Relaxed surfaces of LiGa2Zn2CuSi6S6 (C2/m)

Miller indices refer to the conventional cell with roughly a = 59.9 Å, b = 3.8 Å, c = 6.2 Å, beta = 96.8°. A slab's termination, or an adsorbate's site, needn't be the most stable one. Unless it was free, the lattice is the bulk crystal's, which may come from another functional.

A (100) slab (2 Cu, 4 Ga, 2 Li, 12 S, 12 Si and 4 Zn atoms), relaxed in r2SCAN+rVV10:
36
Lattice="3.7726 0 0 0 6.2623 0 0 0 41.6632" pbc="T T F"
S 0 4.882 7.112
Li 0 0.97 7.326
Ga 1.886 4.149 8.185
S 1.886 1.902 8.276
Zn 1.886 1.147 10.432
S 1.886 5.008 10.381
Zn 0 4.095 11.394
S 0 1.819 11.613
S 0 5.01 13.611
Cu 0 1.052 13.755
S 1.886 1.919 14.8
Ga 1.886 4.275 14.792
Si 1.886 1.345 16.914
Si 1.886 5.26 16.959
Si 0 2.148 18.038
Si 0 4.494 18.081
Si 0 1.346 20.262
Si 0 5.264 20.278
Si 1.886 2.132 21.401
Si 1.886 4.477 21.385
Si 1.886 1.331 23.625
Si 1.886 5.247 23.583
Si 0 2.134 24.749
Si 0 4.481 24.704
S 0 1.559 26.863
Ga 0 5.466 26.872
Cu 1.886 2.427 27.908
S 1.886 4.731 28.052
S 1.886 1.66 30.05
Zn 1.886 5.646 30.269
Zn 0 2.332 31.232
S 0 4.734 31.282
S 0 1.577 33.388
Ga 0 5.593 33.479
Li 1.886 2.509 34.337
S 1.886 4.86 34.551

A (910) slab (8 Cu, 16 Ga, 8 Li, 48 S, 48 Si and 16 Zn atoms), relaxed in r2SCAN+rVV10:
144
Lattice="6.2623 0 0 -2.7835 34.3252 0 0 0 25.2658" pbc="T T F"
Si 4.564 5.173 6.716
Si 4.486 1.349 6.948
Si -0.708 31.762 6.918
S 4.793 8.96 7.018
S 4.723 12.707 6.998
Li 2.492 16.448 7.112
S 4.816 16.446 7.051
S -0.881 20.575 7.065
S -1.083 24.347 7.164
S -0.867 27.971 7.333
Si 2.324 1.354 7.477
Si 1.452 31.814 7.52
Si 2.508 5.238 7.619
Cu 2.707 8.897 7.686
Zn 2.587 12.729 7.676
Zn 0.98 24.13 7.804
Ga 1.312 27.966 7.834
Ga 1.067 20.393 7.931
Si 5.168 3.313 8.018
Ga 5.339 7.045 7.993
Si 1.26 3.319 8.132
S 1.511 7.059 8.08
Zn -0.736 10.877 8.117
Ga -0.797 14.614 8.079
S 1.491 14.608 8.106
Si -1.44 33.665 8.102
Si 2.484 33.793 8.071
S 1.587 10.745 8.175
Li 4.748 18.452 8.222
Si -1.375 29.922 8.22
Zn -1.577 22.397 8.302
Si 2.538 29.926 8.276
S 2.222 22.33 8.42
S 2.233 18.638 8.517
S 2.247 26 8.485
Cu -1.68 26.071 8.487
Cu 2.411 6.984 10.21
Si 4.474 3.255 10.255
S 4.712 7.083 10.318
S 4.69 10.842 10.348
S 4.735 14.53 10.31
Si 1.683 33.733 10.307
Si -0.66 33.771 10.346
Si 2.12 3.302 10.354
Zn 2.291 10.828 10.399
Li 2.262 14.663 10.363
S -0.829 18.714 10.514
Si -0.64 29.93 10.453
Si 1.712 29.939 10.508
S -0.949 22.477 10.564
S -0.847 26.166 10.634
Ga 1.387 18.545 10.688
Zn 1.33 22.292 10.66
Ga 1.501 26.141 10.756
Ga 5.439 5.151 11.314
Si 5.233 1.346 11.365
Si 1.318 1.377 11.44
S 1.538 5.147 11.395
S 1.626 8.803 11.374
Zn -0.658 9.009 11.385
Ga -0.7 12.738 11.393
S 1.535 12.683 11.479
Li 4.709 16.646 11.531
Si -1.431 31.877 11.523
Si 2.482 31.896 11.526
Si -1.419 28.045 11.621
S 2.232 16.752 11.718
Zn -1.594 20.509 11.686
S 2.264 20.478 11.706
S 2.262 24.19 11.708
Cu -1.695 24.289 11.716
Si 2.494 28.081 11.696
Cu 2.391 5.177 13.55
S 4.726 12.715 13.548
Si 2.115 1.421 13.645
Si 4.464 1.385 13.57
S 4.695 5.276 13.558
Zn 2.29 8.958 13.58
S 4.693 8.989 13.559
Li 2.248 12.821 13.735
Si -0.657 31.915 13.743
Si 1.693 31.896 13.74
S -0.839 16.783 13.787
Si -0.623 28.089 13.826
Ga 1.396 16.729 13.873
Zn 1.354 20.457 13.88
S -0.931 20.664 13.892
S -0.843 24.32 13.871
Si 1.725 28.12 13.901
Ga 1.518 24.316 13.951
Ga 5.457 3.326 14.51
S 1.543 3.301 14.632
Zn 5.628 7.174 14.606
Ga -0.692 10.921 14.578
S 1.645 6.989 14.702
S 1.525 10.753 14.752
Si -1.448 33.862 14.813
Si 2.462 33.853 14.758
Li 4.696 14.803 14.903
S 2.268 18.625 14.918
Zn 4.666 18.638 14.867
S 2.246 22.384 14.948
Si -1.425 26.165 14.912
Si -1.428 30.021 14.92
S 2.222 14.937 14.955
Si 2.484 26.211 15.01
Si 2.491 30.059 14.958
Cu -1.715 22.482 15.056
S 4.725 10.828 16.748
Cu 2.375 3.395 16.779
S 4.711 3.466 16.781
S 4.736 7.136 16.846
Zn 2.273 7.07 16.964
Li 2.21 11.014 17.044
Si -0.713 33.87 17.046
Si 1.636 33.866 16.99
Zn 1.432 18.589 17.149
S -0.891 18.721 17.09
Si -0.564 26.148 17.134
S -0.795 14.858 17.16
Ga 1.492 14.852 17.187
S -0.816 22.408 17.186
Si 1.789 26.153 17.248
Si 1.69 29.998 17.195
Si -0.648 30.127 17.164
Ga -0.371 9.073 17.335
Ga 1.619 22.422 17.273
Ga 5.646 1.5 17.432
Zn -0.285 5.336 17.462
Zn 4.371 16.738 17.589
Cu 4.251 20.569 17.579
Si -1.813 24.229 17.647
Si 2.722 31.978 17.746
Si -1.629 28.112 17.789
S 1.563 1.496 17.932
S 1.778 5.12 18.102
S 1.577 8.892 18.201
S 2.141 13.02 18.215
Li 4.466 13.019 18.154
S 2.164 20.506 18.248
S 2.235 16.759 18.268
Si 2.472 28.118 18.318
Si -1.38 32.029 18.347
Si 2.394 24.293 18.55

A (11-1) slab (8 Cu, 16 Ga, 8 Li, 48 S, 48 Si and 16 Zn atoms), relaxed in r2SCAN+rVV10:
144
Lattice="7.3109 0 0 -3.3576 29.8335 0 0 0 28.2328" pbc="T T F"
Si 5.166 10.298 7.25
Si 1.491 12.654 7.997
Si 3.77 12.058 8.086
Zn -1.484 24.506 8.11
Si -0.05 10.938 8.307
Si 0.963 14.9 8.275
S 0.584 24.106 8.265
S 0.917 2.268 8.412
S 4.583 8.496 8.384
Ga 4.092 20.216 8.359
S 3.839 25.325 8.362
S 0.876 8.991 8.519
S 4.459 1.459 8.629
Li 0.854 29.057 8.808
Si 4.45 13.984 9.097
Zn -0.026 3.985 9.254
Ga -2.722 27.158 9.444
Cu 0.794 22.219 9.451
Ga 2.807 2.412 9.704
Cu -0.892 8.041 9.68
Si 2.805 15.521 9.664
Li 6.503 1.223 9.773
Ga 2.819 9.151 9.761
S -0.861 20.798 9.804
S -0.598 27.421 9.822
Si -0.718 14.295 9.864
Si 3.495 17.844 9.868
S 2.945 21.995 10.032
S 3.336 4.638 10.113
S 2.983 28.508 10.08
S -0.423 5.861 10.29
Si 3.62 11.331 10.348
Zn 0.176 25.228 10.31
Si -0.056 12.117 10.383
Zn 3.756 24.11 10.49
Si -0.209 19.029 10.703
Zn 1.682 5.633 11.309
Si -1.947 17.651 11.333
Si 1.959 18.719 11.439
Zn 5.186 4.646 11.494
S -1.492 24.087 11.52
Si 5.59 11.021 11.571
Si 1.946 12.333 11.567
S 2.096 25.311 11.63
S 2.435 7.858 11.735
S 2.352 1.375 11.796
S 6.133 2.531 11.764
S 6.086 8.914 11.836
Si 2.572 14.538 11.828
Si -1.077 15.518 11.85
Cu -0.837 21.883 11.862
Li -0.94 28.765 11.916
Ga 2.678 20.905 12.022
Ga 2.752 27.499 12.173
Ga 0.725 2.449 12.936
Li 4.462 1.311 13.015
Cu 4.332 7.95 13.012
Ga 0.84 9.009 12.969
Si 4.561 14.42 13.081
Si 0.9 15.533 13.104
S -2.549 27.465 13.126
S 4.736 20.93 13.169
S 1.039 22.067 13.237
S 1.117 28.571 13.273
S 1.435 4.622 13.442
Si -2.08 18.811 13.418
S 4.98 5.817 13.485
Si 1.574 17.69 13.484
Zn -1.903 25.289 13.511
Si 1.628 11.171 13.557
Si 5.256 12.206 13.554
Zn 1.84 24.247 13.717
Zn -0.31 5.684 14.516
Zn 3.433 4.642 14.722
Si -0.044 12.241 14.748
Si 3.585 17.725 14.679
Si -0.098 18.76 14.676
S 3.861 24.113 14.747
Si 3.61 11.12 14.815
S 0.096 25.308 14.791
S 0.413 1.36 14.96
S 0.491 7.864 14.995
S 4.079 2.466 15.107
S 4.106 9.001 15.064
Si 0.63 14.398 15.128
Si 4.28 15.51 15.152
Cu 4.509 21.98 15.22
Li -2.931 28.62 15.218
Ga 0.69 20.922 15.263
Ga 0.805 27.482 15.297
Ga 6.089 2.432 16.06
Ga 6.163 9.025 16.211
Li 2.47 1.166 16.317
Cu 2.367 8.048 16.371
Si 2.607 14.413 16.383
Si -1.042 15.393 16.405
S 2.755 21.017 16.397
S -0.821 28.555 16.437
S -0.905 22.073 16.498
S 2.708 27.4 16.468
S 6.745 4.619 16.602
S 3.022 5.844 16.713
Si -0.416 17.597 16.665
Si 3.251 18.91 16.662
Zn 3.655 25.284 16.739
Si -0.429 11.212 16.794
Si 3.477 12.279 16.9
Zn -0.151 24.298 16.924
Si 1.739 10.901 17.53
Zn 5.085 5.821 17.742
Si 1.586 17.814 17.85
Zn 1.354 4.703 17.923
Si -2.09 18.599 17.885
S 1.953 24.069 17.943
S -1.806 25.293 18.12
S 5.858 1.423 18.152
S 5.896 7.936 18.201
S 2.128 2.51 18.411
S 2.391 9.133 18.429
Si 5.346 12.087 18.365
Si 2.248 15.636 18.369
Ga -1.288 20.779 18.472
Ga -1.277 27.519 18.529
Li 2.338 28.707 18.459
Si -1.275 14.409 18.568
Cu 2.422 21.89 18.553
Ga 4.252 2.772 18.788
Cu 0.736 7.712 18.782
Zn 1.557 25.945 18.978
Si 4.391 15.947 19.136
Li 0.676 0.874 19.425
S -2.929 28.471 19.604
S 0.655 20.94 19.713
S 4.258 21.434 19.849
S 0.613 27.662 19.821
S 5.002 4.605 19.871
Ga 4.749 9.714 19.874
Si 1.581 18.993 19.925
S 0.946 5.825 19.968
Si 0.567 15.03 19.957
Zn 3.014 5.425 20.123
Si 5.072 17.873 20.147
Si 0.039 17.276 20.235
Si 3.676 19.633 20.983

A (20-1) slab (4 Cu, 8 Ga, 4 Li, 24 S, 24 Si and 8 Zn atoms), relaxed in r2SCAN+rVV10 with the first 27 atoms held:
72
Lattice="3.7726 0 0 1.8863 29.9625 0 0 0 26.9402" pbc="T T F"
Li 3.773 1.622 11.202
Ga 3.773 21.518 11.325
S 1.886 29.127 11.32
S 3.773 25.963 11.654
Si 1.886 18.267 11.849
S 1.886 22.76 11.949
Si 3.773 14.976 12.14
Si 1.886 11.672 12.451
Si 3.773 19.454 12.508
Si 1.886 16.15 12.82
S 3.773 8.366 13.01
Si 3.773 12.86 13.11
S 1.886 5.163 13.305
S 3.773 1.999 13.639
Ga 1.886 9.608 13.635
Li 1.886 29.504 13.757
Zn 3.773 26.179 14.05
Zn 3.773 6.251 14.13
Cu 1.886 22.846 14.257
Ga 1.886 3.08 14.377
S 3.773 28.39 14.601
Si 3.773 19.72 14.841
S 1.886 25.051 14.818
Si 1.886 16.385 15.153
S 3.773 21.88 15.215
Si 3.773 13.034 15.45
Si 1.886 18.674 15.745
S 1.886 4.661 7.064
S 3.773 1.479 7.288
Ga 1.886 2.556 8.04
Zn 3.773 5.308 8.13
Si 3.773 18.987 8.278
Li 1.886 29.326 8.255
Zn 3.773 25.687 8.351
S 3.773 27.897 8.381
S 1.886 24.461 8.557
Cu 1.886 22.252 8.66
S 3.773 21.166 9.01
Si 3.773 12.302 9.067
Si 1.886 15.853 9.485
Si 1.886 18.166 9.457
S 1.886 9.243 9.702
Si 3.773 14.541 9.74
Si 1.886 11.334 10.097
S 3.773 6.098 10.235
S 1.886 2.698 10.321
Cu 3.773 8.394 10.616
Ga 3.773 28.036 10.647
Zn 1.886 4.907 10.874
Zn 1.886 24.827 10.913
S 1.886 9.858 15.997
Si 3.773 15.326 16.111
S 3.773 6.682 16.403
Si 1.886 12.043 16.406
S 1.886 3.246 16.627
Zn 1.886 5.464 16.676
Li 3.773 1.823 16.919
Ga 3.773 28.487 16.894
Cu 3.773 8.95 17.035
Zn 1.886 25.46 17.119
Ga 3.773 22.127 17.607
S 1.886 29.604 17.604
S 3.773 26.466 17.925
Si 1.886 18.705 18.133
S 1.886 23.291 18.193
Si 3.773 15.172 18.594
Si 1.886 16.453 18.64
Si 3.773 19.92 18.573
Si 1.886 12.273 18.752
Ga 1.886 9.938 19.167
S 3.773 8.633 19.327
Si 3.773 13.187 19.807

A (40-1) slab (4 Cu, 8 Ga, 4 Li, 24 S, 24 Si and 8 Zn atoms), relaxed in r2SCAN+rVV10 with the first 27 atoms held:
72
Lattice="3.7726 0 0 1.8863 31.1742 0 0 0 26.7748" pbc="T T F"
S 1.886 5.32 11.095
Zn 1.886 7.597 11.193
Si 1.886 14.495 11.358
Si 3.773 15.79 11.766
S 3.773 25.049 12.025
Li 3.773 4.398 12.145
Si 3.773 22.858 12.09
Ga 1.886 0.807 12.245
S 3.773 11.367 12.567
S 3.773 2.014 12.752
Ga 1.886 12.709 12.931
Si 1.886 19.653 13.063
Zn 1.886 28.924 13.122
Si 1.886 22.014 13.185
S 1.886 8.288 13.497
S 3.773 30.154 13.712
Si 3.773 16.429 14.024
Zn 3.773 9.519 14.087
Si 3.773 18.79 14.146
Ga 3.773 25.734 14.278
S 3.773 5.255 14.457
S 1.886 27.076 14.641
Ga 1.886 6.461 14.964
Li 3.773 2.87 15.064
Si 1.886 15.584 15.119
S 1.886 13.394 15.184
Si 1.886 22.653 15.442
Si 1.886 19.102 7.29
S 1.886 6.619 7.539
Si 3.773 17.801 7.832
S 3.773 3.531 8.361
Zn 3.773 7.487 8.457
Si 3.773 15.552 8.471
S 1.886 25.322 8.545
Ga 3.773 24.036 8.826
Ga 1.886 4.738 8.881
S 1.886 12.027 8.88
Si 1.886 14.184 9.057
Si 1.886 20.567 9.261
Li 3.773 1.551 9.576
Si 3.773 21.88 9.817
Cu 3.773 11.176 9.936
S 1.886 0.201 10.072
S 3.773 8.763 10.304
Si 3.773 17.577 10.296
Zn 3.773 29.184 10.472
Si 1.886 18.853 10.85
Cu 1.886 25.683 10.819
S 1.886 28.04 10.954
Si 3.773 23.912 15.766
S 1.886 1.788 16.101
Zn 3.773 30.664 16.13
S 3.773 10.394 16.247
Cu 3.773 12.762 16.391
Si 3.773 19.587 16.548
Zn 1.886 9.259 16.746
Si 1.886 20.949 17.008
S 1.886 29.57 16.999
S 1.886 7.063 17.139
Si 1.886 16.52 17.32
Cu 1.886 27.202 17.26
Li 3.773 5.728 17.67
Si 3.773 17.717 17.992
Si 3.773 24.249 18.077
Ga 1.886 2.467 18.275
Ga 1.886 14.36 18.306
S 3.773 26.385 18.274
Si 1.886 22.89 18.55
S 3.773 13.08 18.665
S 3.773 3.685 18.774
Zn 1.886 30.911 18.813
S 1.886 0.63 19.693

A (31-2) slab (10 Cu, 20 Ga, 10 Li, 60 S, 60 Si and 20 Zn atoms), relaxed in r2SCAN+rVV10:
180
Lattice="9.8055 0 0 -3.2292 29.8477 0 0 0 26.2742" pbc="T T F"
S 4.984 4.893 7.158
S 0.106 1.047 7.4
Si 4.822 11.116 7.409
Si 5.061 15.119 7.397
Si 0.144 18.081 7.609
Li 7.547 1.166 7.845
S 0.023 9.327 7.78
S 3.625 22.379 7.929
S -0.426 24.096 7.897
Zn 3.776 3.407 8.076
Si 0.405 11.408 8.114
Ga 4.148 9.043 8.222
Zn 1.729 23.757 8.232
Si -0.346 15.957 8.313
S 4.223 28.535 8.325
S 8.386 5.801 8.373
Si 7.46 14.637 8.436
Si 4.507 17.144 8.419
Si 2.793 11.991 8.458
S 3.403 1.256 8.565
Cu 8.179 7.959 8.61
Si 2.5 18.492 8.595
Ga 6.356 29.073 8.695
S 2.988 7.297 8.823
Li 0.179 28.727 8.786
Zn 6.387 4.783 8.918
S -2.064 20.846 8.95
Si 8.222 12.385 8.971
Si 3.435 14.254 9.025
Ga 1.309 1.893 9.144
S -1.829 27.575 9.143
Cu -0.336 22.225 9.155
Si -1.43 18.855 9.325
Zn 4.755 23.849 9.257
Si 6.237 11.064 9.411
Ga 3.153 20.728 9.48
S 2.995 25.305 9.516
S 6.774 2.479 9.589
S 1.771 4.098 9.609
Ga 1.38 8.726 9.638
Zn -1.416 25.252 9.629
Si 1.412 15.292 9.742
S 6.671 8.926 9.931
Si 6.308 17.701 9.86
Zn -0.186 5.296 10.158
Ga 3.525 27.495 10.197
Cu 4.746 7.691 10.317
Li 4.962 1.126 10.422
Si 1.922 10.942 10.357
Si 6.764 15.469 10.507
S 6.552 24.024 10.526
Si 1.872 17.432 10.577
S 1.431 21.965 10.556
S 0.154 0.774 10.848
S 1.55 28.457 10.753
S 5.253 5.549 10.943
Si -0.121 12.047 10.902
Cu 7.018 21.779 10.891
Si 4.822 14.21 10.971
S 0.306 7.479 11.246
Si -0.061 18.584 11.242
Ga 8.091 2.12 11.322
S 4.833 20.772 11.305
Li -2.602 28.15 11.331
Zn 3.31 4.315 11.435
Si 5.425 11.994 11.432
Zn 2.061 24.184 11.37
Si 0.474 14.186 11.576
S -0.012 25.188 11.695
Ga 8.206 8.681 11.791
Si 5.345 18.698 11.761
S 5.074 27.297 11.788
S 3.728 2.169 12.127
S 8.751 4.216 12.092
Si 3.473 10.863 12.099
Ga 0.49 20.676 12.208
S 3.807 8.714 12.322
Si -1.503 15.262 12.257
Si 3.409 17.465 12.325
Zn 5.429 25.097 12.327
Ga 0.666 27.27 12.496
Li 1.843 0.873 12.732
Zn 6.704 5.233 12.661
Si -0.981 10.788 12.669
S -1.413 21.893 12.79
Si 3.913 15.233 12.869
Cu 1.821 7.653 12.985
Si -1.019 17.406 12.994
S 3.573 23.889 13.027
S 7.09 0.989 13.052
S 2.294 5.43 13.247
S -1.224 28.329 13.223
Si 6.885 11.912 13.28
Cu 4.045 21.665 13.289
Si 1.953 14.085 13.405
S 7.279 7.425 13.484
Li 4.023 28.445 13.542
Si 6.848 18.53 13.605
Zn -0.838 24.085 13.613
Ga 5.2 2.048 13.778
Zn 0.437 4.222 13.947
Si 2.457 11.853 13.949
Si 7.369 14.056 14.017
S 2.06 20.604 13.953
Ga 5.376 8.642 14.066
S 2.138 27.149 14.148
Si 2.393 18.455 14.176
S 6.921 25.102 14.183
S 0.792 2.022 14.486
Si 0.521 10.62 14.514
Ga 7.465 20.638 14.483
S 5.878 4.13 14.579
Si 5.392 15.132 14.698
Si 0.441 17.324 14.842
Zn 2.556 25.003 14.84
Li 8.469 1.168 14.943
Zn 3.805 5.134 14.904
S 1.034 8.546 14.969
Si 5.927 10.734 15.032
S 5.56 21.839 15.028
Ga -2.225 27.198 14.952
Si 1.044 15.108 15.303
S 0.613 23.769 15.332
Cu 8.654 7.539 15.383
Si 5.988 17.271 15.372
S 5.712 28.544 15.426
S 4.316 0.861 15.521
S 9.12 5.294 15.748
S 4.436 7.353 15.718
Si 3.995 11.886 15.697
Si -0.898 13.849 15.768
Si 3.944 18.376 15.918
Li 0.904 28.193 15.852
Cu 1.12 21.627 15.957
Ga 2.341 1.823 16.077
Zn 6.052 24.022 16.117
S -0.805 20.392 16.343
Si -0.442 11.618 16.414
Si 4.454 14.027 16.532
Zn 7.282 4.066 16.646
Ga 4.486 20.592 16.636
S 4.095 25.22 16.666
S -0.907 26.839 16.685
S 2.871 4.013 16.759
Ga 2.714 8.59 16.794
Si 7.296 10.463 16.949
Si -0.371 18.254 16.863
Zn 1.112 5.469 17.018
S 7.695 1.744 17.131
Cu 6.202 7.093 17.119
Ga 4.557 27.425 17.131
Si 2.431 15.064 17.249
S 7.93 8.472 17.325
Si 7.45 16.933 17.303
Zn -0.521 24.535 17.356
Li 5.687 0.592 17.488
S 2.878 22.021 17.451
Ga 9.316 0.245 17.58
Si 3.366 10.826 17.679
Cu 7.492 21.359 17.665
S 2.463 28.062 17.709
Si 8.212 14.681 17.838
Si 3.073 17.327 17.816
S 1.643 0.783 17.95
Si 1.359 12.174 17.856
S -2.519 23.517 17.902
Zn 4.137 5.561 18.042
Si 6.212 13.361 17.962
Ga 1.718 20.276 18.052
Si 5.461 17.91 18.161
Zn 2.09 25.911 18.198
S 2.241 6.939 18.345
S 6.292 5.222 18.377
Li -1.681 28.152 18.43
S 5.843 19.991 18.495
Si 5.722 11.237 18.665
Si 0.805 14.199 18.877
Si 1.044 18.202 18.865
S 5.76 28.271 18.875
S 0.882 24.425 19.116

A (201) slab (8 Cu, 16 Ga, 8 Li, 48 S, 48 Si and 16 Zn atoms), relaxed in r2SCAN+rVV10 with the first 56 atoms held:
144
Lattice="7.5453 0 0 1.8863 31.383 0 0 0 26.096" pbc="T T F"
Ga 1.886 0.406 10.835
Ga 5.659 0.406 10.835
S 3.773 29.451 10.991
S 7.545 29.451 10.991
S 3.773 10.82 11.196
S 7.545 10.82 11.196
Zn 3.773 8.434 11.383
Zn 7.545 8.434 11.383
Si 3.773 22.456 11.434
Si 7.545 22.456 11.434
Si 1.886 21.136 11.848
Si 5.659 21.136 11.848
S 3.773 1.104 11.941
S 7.545 1.104 11.941
Si 1.886 14.076 11.996
Si 5.659 14.076 11.996
Cu 1.886 25.556 12.141
Cu 5.659 25.556 12.141
Ga 1.886 11.711 12.262
Ga 5.659 11.711 12.262
S 1.886 4.764 12.478
S 5.659 4.764 12.478
S 3.773 24.289 12.636
S 7.545 24.289 12.636
Li 3.773 3.406 12.81
Li 7.545 3.406 12.81
Si 3.773 17.232 13.023
Si 7.545 17.232 13.023
Si 3.773 14.904 13.073
Si 7.545 14.904 13.073
Zn 3.773 28.697 13.275
Zn 7.545 28.697 13.275
S 1.886 27.357 13.531
S 5.659 27.357 13.531
S 3.773 7.914 13.606
S 7.545 7.914 13.606
Zn 1.886 6.573 13.862
Zn 5.659 6.573 13.862
Si 1.886 18.039 14.114
Si 5.659 18.039 14.114
Si 1.886 20.367 14.064
Si 5.659 20.367 14.064
Li 3.773 0.481 14.327
Li 7.545 0.481 14.327
S 1.886 10.982 14.501
S 5.659 10.982 14.501
S 3.773 30.507 14.66
S 7.545 30.507 14.66
Ga 3.773 23.559 14.875
Ga 7.545 23.559 14.875
Cu 3.773 9.714 14.997
Cu 7.545 9.714 14.997
Si 3.773 21.195 15.141
Si 7.545 21.195 15.141
S 3.773 2.783 15.196
S 7.545 2.783 15.196
S 3.763 9.978 7.533
S 7.536 9.978 7.533
S 1.879 29.161 7.553
S 5.652 29.161 7.553
Si 1.988 22.102 7.692
Si 5.76 22.102 7.692
Zn 3.766 30.371 7.831
Zn 7.538 30.371 7.831
Si 2.154 19.728 8.147
Si 5.926 19.728 8.147
Si 4.064 18.332 8.158
Si 7.836 18.332 8.158
Zn 1.877 9.165 8.361
Zn 5.65 9.165 8.361
S 1.865 13.098 8.429
S 5.637 13.098 8.429
S 1.884 1.077 8.685
S 5.656 1.077 8.685
Cu 3.752 11.874 8.802
Cu 7.525 11.874 8.802
Li 3.77 2.441 9.002
Li 7.543 2.441 9.002
Si 3.861 22.678 9.03
Si 7.634 22.678 9.03
S 3.771 4.793 9.158
S 7.544 4.793 9.158
Si 3.796 16.21 9.27
Si 7.569 16.21 9.27
Ga 3.863 25.05 9.339
Ga 7.635 25.05 9.339
Si 1.901 14.804 9.684
Si 5.673 14.804 9.684
Zn 1.889 28.732 9.806
Zn 5.662 28.732 9.806
S 1.966 26.282 9.947
S 5.738 26.282 9.947
S 1.886 7.753 10.243
S 5.658 7.753 10.243
Ga 1.885 5.391 10.319
Ga 5.658 5.391 10.319
Si 1.695 19.273 10.448
Si 5.468 19.273 10.448
Si 3.571 17.942 10.853
Si 7.344 17.942 10.853
Si 3.779 14.138 15.233
Si 7.552 14.138 15.233
Si 1.892 12.86 15.693
Si 5.665 12.86 15.693
Zn 1.886 27.024 15.832
Zn 5.658 27.024 15.832
S 1.886 24.486 15.891
S 5.659 24.486 15.891
S 1.886 6.046 16.186
S 5.659 6.046 16.186
Ga 1.886 3.258 16.438
Ga 5.659 3.258 16.438
Zn 3.772 7.261 16.414
Zn 7.545 7.261 16.414
Si 1.878 17.163 16.428
Si 5.651 17.163 16.428
Si 3.766 15.798 16.883
Si 7.538 15.798 16.883
Ga 3.772 29.829 16.85
Ga 7.545 29.829 16.85
S 3.772 27.525 16.993
S 7.545 27.525 16.993
S 3.771 9.465 17.339
S 7.544 9.465 17.339
Si 3.771 20.527 17.44
Si 7.543 20.527 17.44
Si 1.884 19.178 17.622
Si 5.656 19.178 17.622
Cu 1.886 23.098 17.672
Cu 5.659 23.098 17.672
Ga 1.884 10.773 17.903
Ga 5.657 10.773 17.903
S 1.886 30.588 17.905
S 5.659 30.588 17.905
Si 1.883 13.117 18.123
Si 5.655 13.117 18.123
Li 3.773 1.522 18.47
Li 7.545 1.522 18.47
S 1.886 2.99 18.549
S 5.659 2.99 18.549
S 3.772 22.301 18.611
S 7.545 22.301 18.611
Si 3.768 14.344 18.865
Si 7.541 14.344 18.865

A (310) slab (6 Cu, 12 Ga, 6 Li, 36 S, 36 Si and 12 Zn atoms), relaxed in r2SCAN+rVV10 with the first 36 atoms held:
108
Lattice="6.2623 0 0 -2.7835 30.3649 0 0 0 24.4715" pbc="T T F"
Si 2.148 9.801 10.788
Si 4.494 9.844 10.797
Cu 2.424 19.86 10.777
S -1.532 19.986 10.801
S -0.871 30.205 10.819
Ga 1.358 30.174 10.813
S 5.015 1.946 11.218
Zn 1.158 1.953 11.22
Si -0.998 12.002 11.206
Si 1.346 11.986 11.203
S 1.662 21.965 11.176
Zn -0.614 22.157 11.212
S 1.919 6.265 12.038
Ga 4.274 6.263 12.037
Si 4.481 16.35 12.031
Si 2.133 16.397 12.04
S -1.497 26.272 11.993
Li 2.304 26.418 12.021
Si 1.346 8.343 12.432
Si 5.26 8.391 12.441
Ga -0.795 18.477 12.434
S 1.56 18.475 12.434
Li -1.608 28.687 12.451
S 2.193 28.833 12.479
Zn 4.093 2.583 13.259
S 1.817 2.775 13.296
Si 4.477 12.738 13.266
Si 2.132 12.754 13.269
S -1.536 22.795 13.253
Zn 2.321 22.788 13.252
S 5.011 4.754 13.671
Cu 1.054 4.88 13.695
Si -1.015 14.897 13.675
Si 1.33 14.939 13.683
Ga -0.662 24.931 13.658
S 1.566 24.9 13.653
S 1.897 0.508 6.849
Si 2.147 10.539 6.949
S -1.487 20.615 7.112
Si -1.005 12.986 7.294
S 4.967 2.69 7.441
S 1.683 22.824 7.376
Si 4.297 10.924 7.542
Ga 3.91 0.726 7.633
Cu 2.66 20.886 7.721
Zn 0.885 2.172 7.937
Si 1.113 12.382 7.852
Zn -0.421 22.447 7.91
Si 4.567 16.951 8.041
S -1.439 26.938 8.214
Li 2.485 26.954 8.326
S 1.928 6.986 8.352
Si 1.408 9.116 8.661
Si 5.328 9.187 8.654
Ga -0.894 19.115 8.65
S 1.538 19.22 8.705
Li -1.478 29.21 8.691
Ga 4.119 7.169 8.772
Si 2.485 17.325 8.823
S 2.207 29.537 8.762
Zn 4.119 3.277 9.544
S 1.822 3.476 9.542
Si 4.52 13.441 9.498
Zn 2.315 23.514 9.467
Si 2.173 13.532 9.559
S -1.542 23.518 9.592
Si -1.081 15.667 9.9
Ga -0.696 25.728 9.875
S 5.027 5.454 9.955
Cu 1.06 5.587 9.996
Si 1.275 15.681 9.956
S 1.552 25.604 9.967
Si 2.204 9.06 14.515
Cu 2.418 19.153 14.476
S -1.548 19.286 14.516
S -0.857 29.501 14.504
Si 4.56 9.073 14.572
Ga 1.391 29.377 14.597
S 5.021 1.222 14.88
Si 1.305 11.208 14.912
S 1.657 21.265 14.93
Zn -0.64 21.463 14.928
Zn 1.164 1.226 15.005
Si 5.222 11.3 14.973
Si 0.994 7.415 15.649
Ga -0.64 17.571 15.7
S -1.511 25.568 15.71
S 1.941 5.52 15.767
Ga 4.373 5.625 15.821
Si 2.071 15.624 15.81
Si 4.413 15.553 15.817
Li 2.173 25.896 15.781
S 1.551 17.754 16.12
Li -1.789 28.151 16.146
S 2.135 28.168 16.258
Si 5.174 7.789 16.431
Zn 2.594 22.568 16.535
Zn 3.9 2.293 16.561
Si 2.366 12.358 16.619
Cu 0.819 3.854 16.751
Ga -0.431 24.014 16.838
Si -0.818 13.816 16.929
S -1.489 22.051 17.031
S 1.796 1.916 17.096
Si 4.484 11.754 17.178
S 4.966 4.125 17.359
Si 1.332 14.202 17.523
S 1.582 24.232 17.623
